Relaxed structures: P-6m2 MoC(11-20) on P63/mmc BN(0001)

3 cells of MoC(11-20) on 8 of BN(0001), with [1-100] along [11-20]; the film is strained by +2.5% and −0.7% in the plane and −0.6% along its normal. The learned potential PET-MAD placed the film on the substrate, for up to three pairs of terminations. DFT then relaxed up to 6 Å on each side of the interface, with the rest of the substrate held and the rest of the film rigid, and the same atoms of each slab alone.

The interface (48 B, 24 C, 24 Mo and 48 N atoms), relaxed in r2SCAN+rVV10:
144
Lattice="5.0046 0 0 0 8.6682 0 0 0 43.2" pbc="T T F"
N 1.268 0.723 7.039
N 3.77 0.723 7.039
B 0.017 1.445 7.039
B 2.519 1.445 7.039
N 0.017 2.89 7.039
N 2.519 2.89 7.039
B 1.268 3.612 7.039
B 3.77 3.612 7.039
N 1.268 5.057 7.039
N 3.77 5.057 7.039
B 0.017 5.779 7.039
B 2.519 5.779 7.039
N 0.017 7.224 7.039
N 2.519 7.224 7.039
B 1.268 7.946 7.039
B 3.77 7.946 7.039
B 1.242 0.713 10.362
B 3.744 0.713 10.362
N 2.493 1.436 10.362
N 4.995 1.436 10.362
B 2.493 2.88 10.362
B 4.995 2.88 10.362
N 1.241 3.603 10.362
N 3.744 3.603 10.362
B 1.242 5.047 10.362
B 3.744 5.047 10.362
N 2.493 5.77 10.362
N 4.995 5.77 10.362
B 2.493 7.214 10.362
B 4.995 7.214 10.362
N 1.241 7.937 10.362
N 3.744 7.937 10.362
N 1.251 0.722 13.731
N 3.753 0.722 13.731
B 0 1.445 13.731
B 2.502 1.445 13.731
N 0 2.889 13.731
N 2.502 2.889 13.731
B 1.251 3.612 13.731
B 3.753 3.612 13.731
N 1.251 5.056 13.731
N 3.753 5.056 13.731
B 0 5.779 13.731
B 2.502 5.779 13.731
N 0 7.223 13.731
N 2.502 7.223 13.731
B 1.251 7.946 13.731
B 3.753 7.946 13.731
B 1.251 0.722 16.966
B 3.753 0.722 16.966
N 0 1.445 16.966
N 2.502 1.445 16.966
B 0 2.889 16.966
B 2.502 2.889 16.966
N 1.251 3.612 16.966
N 3.753 3.612 16.966
B 1.251 5.056 16.966
B 3.753 5.056 16.966
N 0 5.779 16.966
N 2.502 5.779 16.966
B 0 7.223 16.966
B 2.502 7.223 16.966
N 1.251 7.946 16.966
N 3.753 7.946 16.966
N 1.25 0.739 20.233
N 3.753 0.739 20.237
B 0 1.462 20.243
B 2.501 1.462 20.245
B 1.249 7.962 20.248
B 3.752 7.962 20.247
N 2.501 2.907 20.267
N 5.003 2.907 20.268
B 1.25 3.63 20.281
B 3.752 3.629 20.279
N 1.249 5.074 20.288
N 3.751 5.073 20.301
B 2.499 5.795 20.285
B 5.003 5.795 20.284
N 2.5 7.24 20.26
N 5.002 7.24 20.257
B 1.264 0.689 23.346
B 3.775 0.708 23.341
N 2.515 1.425 23.301
N 0.02 1.43 23.391
N 1.26 7.906 23.423
N 3.777 7.928 23.49
B 2.481 2.861 23.592
B 2.511 7.208 23.613
B 0.04 2.865 23.652
N 1.26 3.594 23.736
B 0.032 7.19 23.68
N 3.757 3.563 23.874
B 3.786 5.044 24.012
N 2.545 5.804 23.956
N 0.015 5.802 24.122
B 1.302 4.992 24.433
C 1.654 4.799 26.121
Mo 3.269 6.236 26.133
Mo 3.232 0.482 26.22
Mo 3.274 3.328 26.19
C 1.813 7.691 26.349
C 1.801 1.925 26.357
Mo 0.814 0.474 27.55
C 4.106 4.813 27.534
Mo 0.8 6.252 27.548
C 4.143 7.663 27.544
C 4.134 1.943 27.57
Mo 0.804 3.368 27.562
Mo 3.305 0.475 29.013
C 1.636 1.923 29.018
Mo 3.294 3.37 29.026
C 1.622 4.814 29
Mo 3.295 6.248 29.012
C 1.633 7.695 29.005
Mo 0.793 0.475 30.447
Mo 0.794 3.367 30.447
Mo 0.792 6.254 30.443
C 4.132 1.917 30.457
C 4.133 4.813 30.456
C 4.131 7.7 30.453
Mo 3.296 0.477 31.904
C 1.629 1.919 31.894
Mo 3.296 3.366 31.904
C 1.629 4.808 31.894
Mo 3.296 6.256 31.904
C 1.629 7.698 31.894
Mo 0.796 0.476 33.328
C 4.126 1.917 33.328
Mo 0.796 3.365 33.328
C 4.126 4.806 33.328
Mo 0.796 6.254 33.328
C 4.126 7.696 33.328
Mo 3.311 0.475 34.792
C 1.663 1.914 34.795
Mo 3.311 3.365 34.792
C 1.663 4.804 34.795
Mo 3.311 6.254 34.792
C 1.663 7.693 34.795
C 4.303 1.913 36.018
C 4.303 4.802 36.018
C 4.303 7.691 36.018
Mo 0.717 0.476 36.124
Mo 0.717 3.366 36.124
Mo 0.717 6.255 36.124

The strained slab of P-6m2 MoC(11-20) alone (24 C and 24 Mo atoms), relaxed in r2SCAN+rVV10:
48
Lattice="5.0046 0 0 0 8.6682 0 0 0 23.04" pbc="T T F"
Mo 3.282 0.433 6.573
Mo 3.282 3.323 6.573
Mo 3.282 6.212 6.573
C 1.858 1.878 6.652
C 1.858 4.767 6.652
C 1.858 7.657 6.652
Mo 0.866 0.433 7.918
C 4.22 1.878 7.916
Mo 0.866 3.323 7.918
C 4.22 4.767 7.916
Mo 0.866 6.212 7.918
C 4.22 7.657 7.916
Mo 3.369 0.433 9.365
C 1.699 1.878 9.365
Mo 3.369 3.323 9.365
C 1.699 4.767 9.365
Mo 3.369 6.212 9.365
C 1.699 7.657 9.365
Mo 0.861 0.433 10.799
C 4.202 1.878 10.807
Mo 0.861 3.323 10.799
C 4.202 4.767 10.807
Mo 0.861 6.212 10.799
C 4.202 7.657 10.807
C 1.696 1.876 12.247
C 1.696 4.766 12.247
C 1.696 7.655 12.247
Mo 3.363 0.434 12.256
Mo 3.363 3.324 12.256
Mo 3.363 6.213 12.256
Mo 0.863 0.433 13.68
C 4.193 1.874 13.68
Mo 0.863 3.322 13.68
C 4.193 4.764 13.68
Mo 0.863 6.212 13.68
C 4.193 7.653 13.68
Mo 3.378 0.432 15.144
C 1.73 1.872 15.147
Mo 3.378 3.322 15.144
C 1.73 4.761 15.147
Mo 3.378 6.211 15.144
C 1.73 7.65 15.147
C 4.37 1.87 16.37
C 4.37 4.759 16.37
C 4.37 7.649 16.37
Mo 0.784 0.433 16.477
Mo 0.784 3.323 16.477
Mo 0.784 6.212 16.477
